Relaxed structures: Si/Ge0.9375Sn0.0625 on Si0.75Ge0.25(001)

Each layer is strained to the substrate's lattice, and an alloy is one quasirandom cell.

A superlattice of the two layers (Ge46Si48Sn2), relaxed in r2SCAN:
96
Lattice="7.7584 0 0 0 7.7584 0 0 0 33.7948" pbc="T T T"
Si 3.885 0 0.664
Si -0.001 3.892 0.677
Si 3.882 3.88 0.657
Si 7.754 7.748 0.685
Si 1.945 3.884 2.011
Si 5.815 3.884 2.014
Si 1.945 7.755 2.014
Si 5.814 7.754 2.023
Si 1.942 1.941 3.36
Si 5.818 1.942 3.365
Si 1.945 5.819 3.368
Si 5.814 5.817 3.373
Si 0.001 1.941 4.712
Si 3.879 1.941 4.715
Si 0.001 5.818 4.715
Si 3.879 5.818 4.724
Si 0.001 0.001 6.064
Si 3.879 0.002 6.068
Si 0.001 3.879 6.065
Si 3.879 3.878 6.069
Si 1.939 0.001 7.417
Si 5.82 0.001 7.417
Si 1.939 3.879 7.417
Si 5.82 3.879 7.416
Si 1.939 1.94 8.767
Si 5.82 1.94 8.767
Si 1.939 5.818 8.766
Si 5.819 5.819 8.766
Si 0.001 1.94 10.117
Si 3.878 1.94 10.116
Si 0.001 5.818 10.117
Si 3.878 5.818 10.116
Si 0.001 0 11.464
Si 3.877 0 11.465
Si 0 3.879 11.468
Si 3.878 3.879 11.469
Si 1.939 0.001 12.817
Si 5.819 0.001 12.809
Si 1.939 3.878 12.821
Si 5.819 3.878 12.818
Si 1.938 1.938 14.173
Si 5.819 1.934 14.166
Si 1.937 5.82 14.169
Si 5.82 5.824 14.161
Si 3.883 1.934 15.514
Si 7.754 1.934 15.517
Si 3.883 5.824 15.505
Si 7.754 5.823 15.514
Ge 3.89 3.884 16.892
Ge 7.745 3.88 16.901
Ge 3.879 7.753 16.913
Ge 7.758 7.757 16.922
Ge 1.943 3.883 18.322
Ge 5.813 3.884 18.372
Ge 1.943 7.752 18.377
Ge 5.814 7.753 18.378
Ge 5.806 1.942 19.818
Ge 1.952 1.967 19.781
Ge 1.938 5.788 19.803
Ge 5.817 5.816 19.84
Ge 0.017 1.962 21.22
Ge 3.861 1.961 21.273
Ge 0.015 5.794 21.277
Ge 3.859 5.794 21.278
Ge 0.075 0.028 22.643
Ge 3.792 0 22.682
Ge 7.757 3.846 22.739
Ge 3.88 3.876 22.777
Ge 1.915 0.029 24.195
Sn 5.831 0.02 24.221
Ge 5.837 3.844 24.228
Ge 1.921 3.858 24.213
Ge 1.861 5.827 25.612
Ge 1.938 1.941 25.714
Ge 5.916 5.721 25.715
Ge 5.811 2.02 25.817
Ge 0.021 1.959 27.215
Ge 3.85 1.965 27.233
Ge 0.036 5.8 27.2
Sn 3.86 5.806 27.209
Ge 0.004 -0.001 28.651
Ge 3.88 0.088 28.746
Ge 0.035 3.881 28.689
Ge 3.851 3.803 28.786
Ge 5.844 0.02 30.15
Ge 1.918 0.019 30.155
Ge 1.917 3.862 30.209
Ge 5.845 3.864 30.15
Ge 1.912 1.926 31.646
Ge 5.85 1.942 31.623
Ge 1.938 5.832 31.608
Ge 5.822 5.821 31.586
Ge 3.886 1.936 33.057
Ge 7.754 1.936 33.111
Ge 3.885 5.824 33.055
Ge 7.754 5.824 33.061
